RaAgSCl (P4/nmm)

This crystal was built from RaAgSF (P4/nmm; itself a constructed crystal) by replacing F by Cl.

r2SCAN: meta-GGA DFT (VASP), gave the structure
HSE06: hybrid DFT (VASP), relaxed for itself
PBEsol: plane-wave DFT (VASP), relaxed for itself

Computing times, on virtual CPUs of a shared Intel Xeon server
Method | k-points | One run
r2SCAN (VASP) | 5×5×2 | 5.4 min on 1 CPU
PBEsol (VASP) | 5×5×2 | 1.7 min on 1 CPU
rSCAN (VASP) | 5×5×2 | 4.1 min on 2 CPUs
TASK (VASP) | 5×5×2 | 9.1 min on 1 CPU
SCAN0 (VASP) | 3×3×1 | 3.3 min on 1 CPU
HSE06 (VASP) | 4×4×2 | 5.1 min on 16 CPUs
One run is the wall time to compute the 8-atom cell from scratch, at fixed geometry with those k-points, plus any analysis of its bands, orbitals and charges, which differs between methods. Semilocal runs correct the energies, forces and stresses of HSE06 (VASP) for a coarse k-mesh, and a single run's time leaves them out.

Spin-orbit coupling is left out of the properties listed below, though the crystal holds Ra. The formation energy's elemental references include the S8 molecule. The HSE06 k-mesh is coarse, which can put its gap about 0.05 eV off.

The crystal is tetragonal, P4/nmm (No. 129, origin choice 1), with a = 4.666 Å, c = 9.849 Å. Its sites are Cl 2b (0, 0, 1/2); S 2c (0, 1/2, 0.140); Ag 2a (0, 0, 0); Ra 2c (1/2, 0, 0.288).

At 0 K, PBEsol finds no imaginary vibration at the zone centre.

Band gap (eV): r2SCAN gives 1.79, HSE06 gives 2.33, PBEsol gives 1.41
Formation energy (eV/atom): r2SCAN gives −1.615, HSE06 gives −1.502, PBEsol gives −1.409
Volume per atom (Å³): r2SCAN gives 26.81, HSE06 gives 26.83, PBEsol gives 25.40
Mean static permittivity: PBEsol gives 19.2
Bulk modulus (GPa): r2SCAN gives 41, PBEsol gives 44
Harmonic-mean electron mass (m_e): r2SCAN gives 0.282, HSE06 gives 0.271, PBEsol gives 0.234

In r2SCAN the gap is direct; the valence edge is mainly S p and Ag d; the conduction edge is mainly Ag s and S s. SCAN0 typically makes a semiconductor's gap 0.7 eV too wide. The hybrid SCAN0 in the program VASP disagrees on the band gap, giving 3.24 eV. TASK in the program VASP disagrees on the harmonic-mean electron mass, giving 0.393 m_e.